Relaxed structures from a DFT study of an O vacancy near the interface of amorphous SiO2 on amorphous InGaZnO4 (model 2)

They can include metastable forms and reference structures, such as a clean host or a free molecule. Learned potentials proposed many of the starting structures, and made any amorphous part.

A periodic cell (Ga40In40O299Si70Zn40, charge +1, net moment 1 μB), relaxed in HSE06:
489
Lattice="11 11 0 -11 11 0 0 0 26.7144" pbc="T T T"
O 1.276 6.927 0.11
O -7.407 9.025 0.137
O 6.92 12.338 0.111
O -4.062 12.355 0.085
In -2.679 16.641 0.052
In 0.001 20.001 0.089
In 0.006 9.147 0.229
O 3.523 9.061 0.194
Zn 8.938 12.061 0.196
Zn -2.023 12.177 0.161
Zn -0.369 3.326 0.512
O -3.802 3.83 0.543
O -3.777 14.845 0.526
Zn -0.28 14.502 0.642
O -4.313 6.812 0.721
O 6.726 6.838 0.782
O -4.201 9.402 0.889
O 6.813 9.401 0.922
Zn 5.84 11.032 0.897
Zn -5.166 11.061 0.863
O 9.741 10.526 0.978
O -1.378 10.561 0.975
Ga -8.442 10.498 1.085
Ga 2.55 10.51 1.117
Zn 2.707 18.548 1.235
O -1.197 18.864 1.401
Zn 0.123 6.025 1.514
Zn 2.731 7.67 1.52
Zn 2.318 2.574 1.62
O -1.574 2.357 1.719
O 3.976 6.234 1.728
O -1.515 13.383 1.731
Zn 2.348 13.539 1.737
O 3.996 17.23 1.713
O -6.769 11.007 1.794
O 4.22 11.068 1.802
O 1.49 20.157 1.808
O 0.884 4.062 1.858
O -1.834 5.47 1.881
O 1.455 9.174 1.851
O -0.895 8.099 1.975
O -1.925 16.327 2.045
O 1.575 11.829 2.11
O -9.389 11.858 2.078
O 0.983 15.012 2.071
In 8.527 9.26 2.288
In -2.602 9.351 2.341
Zn -0.242 17.502 2.321
Zn -0.46 0.751 2.42
Zn -0.53 11.783 2.44
In -3.046 3.514 2.634
In -5.249 6.664 2.601
In 5.707 6.783 2.638
In -3.062 14.446 2.619
O -7.535 14.313 2.897
O 1.53 17.809 2.938
O 1.387 6.683 2.953
O 3.53 14.322 2.958
In 2.926 5.258 3.249
In 2.89 16.246 3.213
O -3.515 7.704 3.413
Ga 0.39 8.206 3.4
Ga 4.653 10.25 3.442
O -4.391 13.066 3.4
O 6.634 13.125 3.415
O 7.489 7.697 3.495
O 4.01 8.541 3.506
Ga -6.412 10.251 3.479
O 8.991 10.864 3.538
O -4.103 5.159 3.59
Ga -2.267 6.198 3.605
O -2.066 10.914 3.567
O -4.163 16.12 3.635
Ga 1.652 19.568 3.635
O -7.44 8.745 3.702
O -4.6 10.225 3.743
O 6.454 10.306 3.711
In 0.207 3.651 3.803
Ga -2.467 17.034 3.766
Zn -6.225 13.394 3.924
In 0.188 14.511 3.916
Zn 4.803 13.393 4.011
Zn 1.865 11.478 4.077
Zn -9.075 11.783 4.136
O 0.213 1.678 4.202
O -1.684 4.279 4.311
O 0.244 12.501 4.283
O 4.51 6.154 4.446
Ga 7.409 11.768 4.404
O -1.748 15.009 4.37
O 4.497 17.27 4.412
O -0.905 17.718 4.413
O -0.896 7.108 4.522
O 3.78 11.518 4.464
O -7.149 11.626 4.463
Ga -3.691 11.738 4.492
O 0.951 21.016 4.593
O 0.896 9.543 4.674
O 1.712 4.57 4.978
Zn -4.09 8.703 5.148
Zn 6.975 8.828 5.101
O 1.62 15.629 5.084
Ga 4.04 7.8 5.238
Zn -1.001 11.112 5.21
Zn 10.112 11.148 5.154
Ga -5.159 5.172 5.264
Ga -5.16 16.073 5.293
Ga -7.255 7.739 5.445
O 1.802 18.793 5.526
O 8.666 12.449 5.615
O -6.341 14.6 5.55
O 4.639 14.695 5.553
O -2.398 12.392 5.691
O -5.958 9.061 5.939
O 5.162 9.127 5.94
Ga 2.869 3.621 6.108
O -4.356 6.77 6.139
O -2.634 9.603 6.104
O 8.395 9.655 6.102
In 0.253 17.378 6.12
O 6.513 6.692 6.222
O -4.831 11.958 6.242
O 6.175 12.02 6.219
Ga 2.874 14.679 6.162
In 0.121 6.362 6.261
In -1.914 3.326 6.382
O -3.897 4.255 6.365
O -8.52 12.821 6.372
O 2.536 12.861 6.42
In -1.941 14.286 6.411
O -3.884 15.223 6.401
Ga 1.116 20.518 6.448
In -6.744 11.153 6.517
In 4.268 11.195 6.514
Ga 1.026 9.594 6.556
O 3.627 7.056 6.893
O -10.955 11.036 6.895
O 0.031 11.1 6.888
O 3.951 17.75 7.036
O -1.448 16.354 7.098
O -1.489 5.319 7.157
O 2.698 9.874 7.195
Ga -3.292 5.824 7.336
O -8.29 9.9 7.267
Zn -3.15 11.433 7.343
Zn 7.877 11.451 7.272
Zn -4.824 13.707 7.258
Zn 6.196 13.744 7.253
O -0.061 14.097 7.343
Ga -3.268 16.83 7.333
Ga 0.933 1.542 7.404
O -0.054 3.093 7.371
Ga 0.965 12.59 7.403
O -0.114 19.379 7.434
Zn -5.454 7.796 7.488
Zn 5.458 7.791 7.484
O -0.099 8.387 7.499
Ga -1.965 8.866 7.613
Ga -1.934 19.882 7.593
O 2.912 4.244 7.821
O 2.859 15.2 7.907
O -2.936 13.313 8.147
O 8.088 13.324 8.11
O 1.054 17.14 8.161
O 1.027 6.117 8.334
Ga 2.932 6.073 8.295
O -2.779 18.433 8.331
O -2.778 7.413 8.351
Ga 2.963 17.031 8.377
O -6.573 11.647 8.595
O 4.405 11.627 8.592
Zn -0.045 15.57 8.633
Zn 0.034 4.475 8.764
O -2.636 10.151 8.801
O 8.358 10.16 8.778
Zn -7.663 13.602 8.848
Zn 3.332 13.565 8.872
O -5.597 14.117 8.976
O 5.419 14.086 8.986
O -3.843 5.288 9.067
O -5.576 8.771 9.062
O 5.393 8.765 9.053
O -9.332 12.536 9.09
O 1.651 12.5 9.105
O -3.795 16.275 9.063
In -7.442 9.741 9.175
In 3.527 9.748 9.156
Ga 0.651 18.864 9.221
Ga 0.643 7.855 9.317
O 2.554 18.777 9.545
O 2.554 7.823 9.564
O 4.217 5.898 9.683
Ga -2.411 2.722 9.814
Ga -2.321 6.205 9.835
Ga -2.407 13.734 9.834
O 4.166 16.808 9.82
Ga -2.293 17.22 9.813
Ga -5.363 15.711 9.882
Ga 5.627 15.669 9.921
Zn 9.8 10.601 10.04
O 0.477 20.614 10.035
O 0.471 9.622 10.075
Zn -1.214 10.601 10.088
O -1.503 15.419 10.132
O -1.046 1.536 10.173
O -1.539 4.415 10.166
O -1.056 12.539 10.193
O -0.687 18.116 10.222
O -0.737 7.145 10.278
In 7.009 8.984 10.289
In -4.012 8.977 10.352
In -5.723 12.401 10.394
In 5.275 12.371 10.403
Ga 0.683 1.996 10.539
Ga 0.673 13.014 10.544
O 1.01 3.823 10.841
O -7.292 13.712 10.825
O 3.731 13.7 10.843
O 1.042 14.814 10.886
Ga 3.694 7.116 11.104
O -7.55 10.587 11.056
O 3.468 10.599 11.052
O -3.666 13.183 11.104
O 7.344 13.17 11.095
O -3.166 7.146 11.195
Ga 3.682 18.096 11.153
O -3.14 18.164 11.166
O -4.942 10.684 11.294
O 6.083 10.662 11.283
O 8.696 9.758 11.522
O -2.333 9.754 11.556
Ga 2.71 3.928 11.662
In -9.457 10.116 11.739
Ga 2.737 14.916 11.69
O -5.091 15.795 11.709
O 5.913 15.766 11.746
In 1.561 10.137 11.759
Zn -0.457 4.684 11.946
O -5.723 7.902 11.89
O 5.289 7.897 11.856
Zn -0.427 15.689 11.922
O 0.92 1.118 12.116
O 0.906 12.12 12.118
O 3.015 5.692 12.188
In -1.367 18.974 12.243
In -1.384 7.964 12.277
O 2.699 8.279 12.277
O 2.989 16.686 12.257
O 2.679 19.271 12.275
In 7.603 11.416 12.439
In -3.433 11.424 12.468
In 4.377 9.66 12.734
Zn -4.111 14.43 12.658
Zn 6.903 14.403 12.675
O -0.237 6.327 12.843
In -4.346 6.431 12.785
In -6.645 9.673 12.754
O -0.248 17.335 12.824
In -4.333 17.45 12.756
Zn 1.44 7.089 13.176
Zn 1.443 18.051 13.175
O 0.291 9.064 13.306
O 0.286 20.081 13.287
O 2.557 3.462 13.432
O 6.181 12.838 13.489
O -4.832 12.875 13.494
O 2.598 14.423 13.456
O -0.681 3.464 13.622
O -2.941 4.729 13.565
O -0.675 14.47 13.61
O -2.943 15.737 13.553
O -8.569 10.483 13.794
O 2.414 10.499 13.801
O -2.855 18.587 13.823
In 0.936 2.124 13.9
O -2.866 7.574 13.852
O -2.07 11.664 13.877
O 8.956 11.691 13.856
In 0.941 13.125 13.898
In 3.454 5.11 14.246
O -5.413 10.511 14.156
O 5.574 10.481 14.162
In 3.449 16.086 14.285
O -5.742 6.224 14.426
O 5.265 6.235 14.399
Si 1.116 9.863 14.491
Si 1.123 20.859 14.475
Si -1.846 4.086 14.598
Si -1.843 15.091 14.58
Si 5.602 11.986 14.749
Si -5.405 12.015 14.75
O -10.842 11.074 14.988
O 0.136 11.062 15.007
O 2.172 6.527 15.063
Si 9.518 10.963 15.144
O 2.152 17.51 15.07
Si -1.5 10.947 15.168
O 4.16 12.545 15.239
O -6.862 12.556 15.215
O 8.988 9.467 15.34
Si -2.859 8.084 15.386
O -2.015 9.445 15.38
O -2.689 14.001 15.432
Si -2.838 19.095 15.357
O -2.701 3.004 15.451
O -6.995 8.236 15.629
O 4.029 8.244 15.623
O 1.632 2.473 15.735
Si -5.724 7.239 15.723
Si 5.295 7.24 15.706
O 1.633 13.447 15.74
O 1.417 19.915 15.744
O -1.157 4.997 15.771
O 6.599 8.147 15.799
O -4.427 8.156 15.814
O 1.436 8.925 15.759
O -1.157 16 15.756
Si 2.523 7.78 16.049
O 6.595 12.113 16.035
O -4.427 12.155 16.045
Si 2.497 18.767 16.047
O 3.859 3.998 16.148
Si -7.845 13.425 16.134
Si 3.156 13.402 16.146
O 3.847 14.984 16.17
O -2.205 7.18 16.532
O -1.849 11.748 16.515
O 9.181 11.757 16.498
Si -3.031 12.84 16.491
Si 7.975 12.821 16.492
O -2.15 18.212 16.499
O 5.091 6.218 16.943
O -5.935 6.22 16.964
Si -1.614 5.805 17.102
Si -1.613 16.819 17.081
Si 4.648 4.744 17.415
Si 4.649 15.733 17.425
O 2.549 7.508 17.624
O 2.509 18.485 17.62
O -7.821 12.942 17.661
O 3.164 12.925 17.675
O -5.085 14.884 17.828
O 5.936 14.882 17.788
O -2.77 16.051 17.906
O -2.73 5.007 17.954
O -3.041 13.408 18
O 7.947 13.367 18.008
O -0.451 6.176 18.163
O -0.46 17.157 18.164
O -10.216 11.752 18.436
O 0.751 11.766 18.447
Si -3.615 3.783 18.504
Si -3.613 14.818 18.501
O 3.653 4.827 18.655
O 3.677 15.792 18.683
Si -8.945 12.742 18.794
Si 2.032 12.746 18.805
Si 2.587 7.904 19.19
Si 2.562 18.891 19.183
O 1.434 3.153 19.274
O -1.114 9.75 19.31
O 1.42 14.162 19.279
O -1.081 20.748 19.283
O -8.03 9.43 19.421
O 2.995 9.439 19.453
Si -0.131 11.032 19.603
Si 10.895 11.03 19.596
Si -0.128 6.527 19.716
Si -0.151 17.522 19.717
O 1.148 7.504 19.776
O 1.13 18.493 19.786
O 3.664 7.036 20.004
O -8.055 12.047 19.959
O 2.914 12.055 19.98
O 3.652 18.031 19.987
O -3.715 3.794 20.105
O -3.656 14.845 20.107
Si 3.808 5.447 20.15
Si 3.798 16.446 20.165
O -1.058 1.107 20.363
O -1.073 12.1 20.399
O 0.142 5.12 20.489
O -1.27 7.4 20.479
Si -8.399 10.574 20.515
Si 2.581 10.579 20.535
O 0.115 16.117 20.499
O -1.303 18.406 20.452
Si -1.684 19.971 20.617
Si 1.28 3.975 20.655
Si -1.662 8.96 20.659
O -9.995 10.518 20.676
O 0.985 10.495 20.659
Si 1.261 14.98 20.665
O -5.741 16.237 20.75
O 5.239 16.248 20.794
O 2.664 4.736 21.03
O 7.725 9.036 20.974
O 2.641 15.749 21.038
O -3.24 8.995 21.066
Si -4.508 15.42 21.356
Si 6.482 15.418 21.359
O 1.001 2.866 21.796
O 9.842 9.962 21.848
Si -1.569 11.556 21.849
Si 9.407 11.569 21.802
O 0.998 13.863 21.803
O -1.124 9.95 21.89
O -7.692 10.399 21.927
O 7.79 11.51 21.922
O 3.225 10.429 21.98
O -3.181 11.475 22.015
O -3.575 5.446 22.142
Si 7.271 9.981 22.242
O -5.13 14.211 22.226
O -3.631 16.422 22.232
O 5.682 9.84 22.344
Si -3.669 9.94 22.342
O 5.879 14.239 22.279
O -5.253 9.788 22.448
O -0.957 1.514 22.941
Si -6.542 10.55 23.023
Si 4.42 10.556 23.033
O -0.93 12.504 22.979
Si 0.471 2.244 23.174
Si 0.487 13.263 23.199
O -1.365 4.922 23.398
Si -2.721 5.82 23.449
O -2.116 7.331 23.427
O -6.101 12.059 23.364
O 4.868 12.063 23.391
O -1.372 15.954 23.423
O -2.192 18.357 23.377
Si -2.74 16.832 23.508
Si -5.685 13.59 23.584
Si 5.295 13.593 23.616
O 7.867 9.69 23.731
O -3.042 9.65 23.829
O -9.612 12.171 23.989
O 1.404 12.21 24.042
O 0.493 3.446 24.246
O -7.05 14.309 24.15
O 3.941 14.324 24.183
O 0.499 14.475 24.25
O 0.943 16.996 24.304
O 0.92 5.984 24.402
O 3.914 9.843 24.385
O -7.091 9.877 24.374
Si -2.126 19.606 24.403
Si -0.223 4.849 24.509
Si -2.044 8.55 24.485
Si -0.215 15.88 24.518
O -4.545 13.793 24.728
O -3.543 5.547 24.782
O 6.438 13.766 24.762
O 3.251 18.313 24.809
O -3.481 16.577 24.889
O -0.694 20.1 24.875
O 3.126 7.335 24.952
O -0.609 9.001 25.002
O -5.361 8.284 25.427
Si -6.955 8.619 25.364
Si 3.985 8.625 25.433
Si 2.075 17.358 25.399
Si 2.04 6.292 25.532
O 5.554 8.241 25.519
Si -9.799 12.184 25.611
Si 1.199 12.263 25.662
Si -7.538 14.442 25.678
Si 3.448 14.495 25.709
O -2.844 19.101 25.8
O 2.778 4.876 25.933
O -2.759 8.019 25.893
O 2.771 15.941 25.913
O -0.831 4.847 26.04
O -0.242 1.708 26.124
O -0.781 15.889 26.058
O -9.443 10.742 26.23
O -0.225 12.815 26.187
O -8.641 13.301 26.205
O 1.526 10.806 26.277
O 2.358 13.357 26.265
Si -4.653 13.828 26.348
Si 6.316 13.8 26.376
Si -4.239 8.164 26.551
Si 6.749 8.167 26.573
O -6.258 14.077 26.637
O 1.338 18.133 26.606
In -2.786 5.564 26.654
O 4.73 14.116 26.668

A periodic cell (Ga40In40O299Si70Zn40), relaxed in HSE06:
489
Lattice="11 11 0 -11 11 0 0 0 26.7144" pbc="T T T"
O 1.283 6.916 0.107
O -7.408 9.011 0.12
Zn -2.015 12.174 0.146
O -4.05 12.349 0.056
O 6.911 12.311 0.137
In -2.655 16.638 0.053
In 0.011 19.992 0.079
In -0.006 9.138 0.206
O 3.5 9.058 0.197
Zn 8.937 12.04 0.206
Zn -0.359 3.306 0.5
O -3.809 3.809 0.543
O -3.765 14.838 0.507
Zn -0.267 14.493 0.64
O -4.323 6.799 0.694
O 6.747 6.826 0.768
Zn -5.152 11.062 0.848
O -4.204 9.394 0.863
O 6.824 9.388 0.939
O 9.755 10.506 0.983
O -1.384 10.56 0.96
Zn 5.857 11.027 1.009
Ga -8.434 10.491 1.079
Ga 2.535 10.505 1.118
Zn 2.702 18.538 1.226
O -1.194 18.832 1.371
Zn 0.111 6.02 1.498
Zn 2.357 2.559 1.621
Zn 2.718 7.699 1.58
O -1.571 2.341 1.711
O 3.994 6.283 1.719
O -1.504 13.373 1.721
O 3.983 17.214 1.698
O 0.9 4.032 1.834
O 1.414 9.183 1.845
O -6.753 10.987 1.778
O 4.198 11.035 1.836
Zn 2.349 13.525 1.757
O 1.496 20.149 1.802
O -1.847 5.445 1.855
O -0.914 8.077 1.896
O -1.918 16.306 2.046
O 1.563 11.826 2.106
O -9.366 11.854 2.073
O 0.986 15.007 2.075
In 8.538 9.219 2.289
In -2.604 9.335 2.318
Zn -0.239 17.489 2.324
Zn -0.46 0.726 2.418
Zn -0.539 11.768 2.444
In -3.055 3.487 2.633
In -5.269 6.664 2.581
In 5.75 6.709 2.626
In -3.054 14.425 2.604
O -7.362 14.355 2.712
O 1.363 6.664 2.939
O 3.55 14.325 2.94
O 1.534 17.802 2.929
In 2.945 5.234 3.194
In 2.891 16.237 3.217
O -3.571 7.713 3.372
Ga 0.34 8.19 3.381
O -4.365 13.037 3.378
O 6.617 13.091 3.399
O 7.498 7.659 3.49
Ga -6.401 10.247 3.472
Ga 4.588 10.211 3.493
O 8.956 10.831 3.531
O -4.105 5.156 3.573
Ga -2.313 6.204 3.555
O 3.795 8.573 3.58
O -2.063 10.884 3.561
O -4.156 16.084 3.634
Ga 1.664 19.555 3.633
O -7.431 8.742 3.698
O -4.595 10.219 3.748
O 6.4 10.272 3.708
In 0.186 3.606 3.762
Ga -2.448 16.987 3.787
Zn -6.207 13.39 3.866
In 0.193 14.497 3.923
Zn 4.787 13.37 4.02
Zn 1.827 11.417 4.077
O 0.188 1.628 4.175
Zn -9.082 11.761 4.151
O -1.695 4.24 4.278
O 0.235 12.494 4.282
O 4.52 6.159 4.434
O -1.001 7.164 4.429
O -7.142 11.632 4.44
Ga 7.376 11.728 4.403
O -1.747 15.009 4.371
O 4.496 17.265 4.406
O -0.891 17.708 4.408
O 3.747 11.532 4.479
Ga -3.678 11.723 4.492
O 0.947 20.996 4.587
O 0.81 9.562 4.672
O 1.821 4.37 4.808
Zn -4.067 8.693 5.149
Zn 6.947 8.778 5.103
O 1.625 15.62 5.084
Zn -0.991 11.057 5.211
Zn 10.085 11.125 5.15
Ga -5.156 5.174 5.261
Ga 3.955 7.773 5.266
Ga -5.164 16.068 5.295
Ga -7.242 7.735 5.45
O -6.313 14.563 5.519
O 4.639 14.696 5.545
O 1.815 18.78 5.521
O 8.643 12.43 5.6
O -2.381 12.372 5.686
O -5.948 9.056 5.94
O 5.131 9.095 5.919
Ga 2.895 3.545 6.063
In 0.261 6.426 6.09
O -4.341 6.761 6.132
O -2.626 9.592 6.143
O 8.381 9.63 6.077
In 0.261 17.369 6.121
O 6.542 6.693 6.205
O -4.823 11.942 6.242
O 6.16 12.006 6.22
Ga 2.881 14.679 6.171
In -1.92 3.327 6.336
O -3.899 4.249 6.356
O -8.525 12.754 6.357
In -1.94 14.266 6.415
O -3.882 15.219 6.402
Ga 1.118 20.509 6.443
In -6.743 11.147 6.505
In 4.252 11.182 6.52
O 2.551 12.867 6.455
Ga 1.016 9.548 6.575
O 3.677 6.997 6.941
O -10.964 11.019 6.889
O 0.048 11.089 6.888
O 3.97 17.744 7.037
O -1.463 5.327 7.129
O -1.443 16.341 7.093
O 2.701 9.85 7.192
Zn -4.823 13.694 7.247
O -0.061 3.075 7.309
Ga -3.263 5.815 7.331
O -8.285 9.884 7.257
Zn -3.14 11.407 7.34
Zn 7.873 11.455 7.267
Zn 6.203 13.74 7.26
O -0.059 14.086 7.349
Ga -3.26 16.825 7.33
Ga 0.921 1.531 7.403
Ga 0.968 12.575 7.409
O -0.113 19.364 7.417
Zn -5.429 7.79 7.49
Zn 5.457 7.782 7.481
O -0.093 8.43 7.625
Ga -1.933 19.877 7.57
Ga -1.941 8.853 7.657
O 2.903 4.185 7.766
O 2.866 15.207 7.913
O -2.94 13.298 8.145
O 8.097 13.329 8.097
O 1.058 17.132 8.155
Ga 2.918 5.987 8.291
O -2.76 18.429 8.33
O -2.811 7.41 8.361
Ga 2.973 17.037 8.379
Zn -0.074 4.584 8.566
O 1.105 6.103 8.646
O 4.401 11.63 8.598
O -6.584 11.652 8.589
Zn -0.035 15.559 8.638
O -2.641 10.145 8.835
O 8.376 10.164 8.753
Zn -7.679 13.59 8.855
Zn 3.335 13.561 8.866
O 5.434 8.805 9.024
O -5.596 14.124 8.964
O 5.42 14.073 8.992
O -3.842 5.269 9.067
O -5.582 8.765 9.067
O -9.358 12.544 9.094
O 1.653 12.496 9.113
O -3.802 16.287 9.061
In -7.444 9.738 9.169
In 3.548 9.762 9.171
Ga 0.653 18.853 9.21
Ga 0.663 7.849 9.394
O 2.556 18.766 9.532
O 4.192 5.885 9.689
O 2.589 7.939 9.677
Ga -2.401 2.753 9.796
Ga -2.413 13.724 9.832
O 4.169 16.806 9.828
Ga -2.287 17.216 9.811
Ga -2.343 6.22 9.852
Ga -5.373 15.719 9.874
Ga 5.626 15.66 9.925
Zn 9.825 10.61 9.997
O 0.488 20.609 10.006
O -1.522 4.438 10.142
Zn -1.212 10.593 10.129
O -1.511 15.413 10.131
O -1.057 1.544 10.185
O 0.463 9.624 10.177
O -1.06 12.536 10.191
O -0.674 18.103 10.224
O -0.801 7.213 10.311
In -4.006 8.993 10.34
In 7.034 8.99 10.273
In -5.71 12.412 10.377
In 5.254 12.359 10.427
Ga 0.666 13.013 10.542
Ga 0.672 2.014 10.555
O -7.277 13.72 10.823
O 3.729 13.713 10.842
O 1.034 14.819 10.878
O 1.029 3.783 10.973
O -7.567 10.579 11.049
Ga 3.673 7.139 11.113
O 3.515 10.642 11.084
O -3.671 13.179 11.107
O 7.354 13.197 11.085
O -3.206 7.157 11.206
Ga 3.675 18.095 11.154
O -3.126 18.169 11.163
O -4.963 10.687 11.288
O 6.127 10.667 11.293
O 8.732 9.764 11.496
O -2.359 9.767 11.592
Ga 2.74 3.932 11.691
In -9.471 10.108 11.729
Ga 2.725 14.917 11.689
O -5.084 15.802 11.703
O 5.303 7.896 11.825
In 1.604 10.157 11.802
O 5.9 15.763 11.757
Zn -0.423 4.729 11.917
O -5.751 7.902 11.918
Zn -0.436 15.679 11.927
O 0.908 1.098 12.123
O 0.897 12.132 12.118
O 3.019 5.71 12.202
In -1.361 18.973 12.237
In -1.394 7.983 12.289
O 2.978 16.685 12.261
O 2.65 19.263 12.258
O 2.745 8.313 12.376
In 7.681 11.457 12.382
In -3.471 11.415 12.493
Zn -4.107 14.437 12.65
In -6.659 9.679 12.75
In 4.435 9.662 12.725
Zn 6.898 14.404 12.679
In -4.334 17.459 12.744
In -4.361 6.434 12.793
O -0.26 17.325 12.833
O -0.232 6.351 12.855
Zn 1.425 7.144 13.223
Zn 1.437 18.037 13.164
O 0.28 20.084 13.286
O 0.293 9.063 13.359
O 2.624 3.46 13.467
O 6.204 12.809 13.473
O -4.845 12.901 13.503
O 2.599 14.42 13.457
O -0.683 3.485 13.62
O -2.958 4.734 13.58
O -0.666 14.455 13.618
O -2.932 15.734 13.55
O -8.552 10.457 13.795
O 2.368 10.585 13.84
O -2.86 18.599 13.817
In 0.943 2.163 13.873
O -2.875 7.57 13.868
O -2.115 11.655 13.912
O 8.98 11.71 13.851
In 0.96 13.102 13.908
O -5.409 10.533 14.143
O 5.553 10.463 14.206
In 3.458 5.151 14.251
In 3.446 16.083 14.283
O -5.749 6.218 14.442
O 5.276 6.264 14.403
Si 1.101 9.893 14.529
Si 1.129 20.855 14.471
Si -1.847 4.096 14.596
Si -1.836 15.082 14.579
Si 5.619 11.978 14.745
Si -5.421 12.034 14.751
O -10.824 11.074 14.99
O 0.099 11.072 15.05
O 2.176 6.555 15.091
Si 9.539 10.974 15.136
O 2.144 17.501 15.07
Si -1.533 10.943 15.197
O -6.884 12.554 15.214
O 4.19 12.575 15.236
O 8.989 9.483 15.327
Si -2.874 8.078 15.4
O -2.027 9.434 15.412
O -2.688 14 15.436
Si -2.826 19.107 15.35
O -2.693 3.014 15.46
O -7.008 8.233 15.637
O 1.611 2.489 15.727
Si -5.735 7.24 15.733
Si 5.309 7.254 15.719
O 4.046 8.261 15.657
O 1.647 13.444 15.749
O 1.406 19.906 15.743
O -1.158 5.01 15.77
O 6.62 8.148 15.825
O -4.443 8.165 15.821
O 1.46 8.965 15.796
O -1.152 15.992 15.757
O 6.614 12.107 16.03
Si 2.484 18.758 16.047
Si 2.537 7.807 16.073
O -4.457 12.184 16.056
Si -7.863 13.442 16.12
Si 3.172 13.406 16.147
O 3.853 4.009 16.151
O 3.845 14.994 16.179
O -1.892 11.737 16.547
O 9.201 11.764 16.493
Si -3.05 12.85 16.499
Si 7.988 12.82 16.489
O -2.112 18.226 16.48
O -2.238 7.17 16.555
O 5.097 6.22 16.948
O -5.939 6.23 16.983
Si -1.614 5.803 17.107
Si -1.61 16.824 17.07
Si 4.637 4.752 17.419
Si 4.658 15.736 17.428
O 2.559 7.516 17.645
O -7.837 12.954 17.648
O 2.494 18.472 17.62
O 3.182 12.919 17.676
O 5.952 14.887 17.769
O -5.102 14.892 17.851
O -2.791 16.078 17.884
O -2.706 4.99 17.977
O -3.049 13.431 18.003
O 7.949 13.353 18.011
O -0.442 6.185 18.157
O -0.464 17.145 18.166
O -10.227 11.75 18.425
O 0.76 11.766 18.441
Si -3.61 3.771 18.503
Si -3.619 14.843 18.498
O 3.636 4.846 18.656
O 3.697 15.775 18.696
Si -8.957 12.742 18.78
Si 2.042 12.747 18.799
Si 2.587 7.909 19.209
Si 2.557 18.88 19.181
O 1.423 3.15 19.269
O -1.104 9.747 19.297
O 1.427 14.164 19.267
O -1.087 20.741 19.274
O -8.037 9.42 19.417
O 2.997 9.444 19.469
Si -0.129 11.034 19.594
Si 10.886 11.026 19.584
Si -0.128 6.529 19.712
Si -0.155 17.512 19.717
O 1.144 7.512 19.787
O 1.128 18.482 19.792
O -8.062 12.041 19.94
O 3.654 7.039 20.033
O 2.916 12.06 19.982
O 3.651 18.023 19.984
O -3.734 3.775 20.102
O -3.639 14.879 20.105
Si 3.8 5.448 20.157
Si 3.8 16.439 20.174
O -1.067 1.102 20.351
O -1.08 12.098 20.382
O -1.308 18.4 20.448
O 0.141 5.12 20.483
O -1.277 7.398 20.468
Si -8.406 10.571 20.503
Si 2.579 10.588 20.543
O 0.109 16.107 20.497
Si -1.665 8.959 20.642
Si -1.69 19.965 20.609
Si 1.273 3.97 20.652
O -10.002 10.515 20.663
O 0.982 10.508 20.66
Si 1.26 14.972 20.657
O -5.747 16.234 20.747
O 5.233 16.243 20.822
O 2.66 4.724 21.032
O -3.246 8.999 21.039
O 7.718 9.029 20.965
O 2.635 15.746 21.038
Si -4.507 15.428 21.354
Si 6.482 15.407 21.364
O 0.989 2.857 21.787
O 9.835 9.959 21.838
Si -1.575 11.554 21.833
Si 9.397 11.565 21.79
O 0.997 13.846 21.785
O -1.131 9.948 21.874
O -7.701 10.405 21.916
O 7.779 11.505 21.903
O 3.217 10.436 21.989
O -3.188 11.474 21.996
O -3.558 5.433 22.127
Si 7.262 9.977 22.231
O -5.122 14.203 22.204
O -3.644 16.432 22.241
O 5.674 9.83 22.337
Si -3.677 9.938 22.318
O 5.893 14.228 22.292
O -5.262 9.785 22.418
O -0.97 1.51 22.929
Si -6.545 10.549 23.008
Si 4.417 10.547 23.039
O -0.934 12.5 22.964
Si 0.463 2.232 23.167
Si 0.485 13.254 23.186
O -6.094 12.054 23.349
O -1.345 4.926 23.384
Si -2.708 5.812 23.436
O -2.12 7.329 23.404
O 4.873 12.051 23.392
O -1.373 15.96 23.415
O -2.193 18.364 23.37
Si -2.739 16.839 23.509
Si -5.677 13.587 23.567
Si 5.304 13.578 23.625
O 7.866 9.696 23.718
O -3.053 9.644 23.804
O -9.623 12.151 23.973
O 1.401 12.203 24.03
O -7.043 14.306 24.127
O 0.495 3.432 24.239
O 3.95 14.314 24.184
O 0.499 14.472 24.226
O 0.947 16.989 24.288
O 0.936 5.969 24.402
O 3.91 9.831 24.386
O -7.09 9.872 24.358
Si -2.128 19.615 24.396
Si -0.213 4.84 24.504
Si -2.051 8.548 24.464
Si -0.212 15.876 24.506
O -4.528 13.793 24.701
O -3.532 5.529 24.764
O 6.443 13.735 24.776
O 3.251 18.307 24.787
O -3.469 16.585 24.895
O -0.694 20.106 24.865
O 3.136 7.324 24.952
O -0.618 9.008 24.973
Si -6.955 8.611 25.347
O -5.362 8.274 25.402
Si 3.978 8.62 25.446
Si 2.08 17.352 25.383
Si 2.052 6.281 25.539
O 5.55 8.245 25.536
Si -9.796 12.17 25.598
Si 1.196 12.26 25.652
Si -7.531 14.428 25.659
Si 3.448 14.485 25.708
O -2.847 19.12 25.791
O 2.793 4.862 25.928
O -2.765 8.012 25.867
O 2.775 15.936 25.899
O -0.831 4.83 26.028
O -0.767 15.879 26.049
O -0.241 1.688 26.112
O -9.437 10.73 26.222
O -0.228 12.819 26.165
O -8.632 13.283 26.176
O 1.521 10.805 26.267
O 2.351 13.354 26.255
Si -4.639 13.823 26.323
Si 6.311 13.769 26.39
Si -4.242 8.153 26.53
In -2.794 5.541 26.644
Si 6.753 8.168 26.577
O -6.243 14.057 26.601
O 1.341 18.128 26.587
O 4.724 14.098 26.67
